Relaxed crystal structures

HfZrO4 (R-3m), relaxed in r2SCAN:
{"group": "R-3m", "cell": {"a": 3.588, "c": 17.577}, "sites": [["Hf", "3a", 0, 0, 0], ["Zr", "3b", 0, 0, 0.5], ["O", "6c", 0, 0, 0.1244], ["O", "6c", 0, 0, 0.3744]]}

ThZrO4 (P-4m2), relaxed in r2SCAN:
{"group": "P-4m2", "cell": {"a": 3.777, "c": 5.399}, "sites": [["Zr", "1a", 0, 0, 0], ["Th", "1c", 0.5, 0.5, 0.5], ["O", "2g", 0, 0.5, 0.2171], ["O", "2g", 0, 0.5, 0.7528]]}
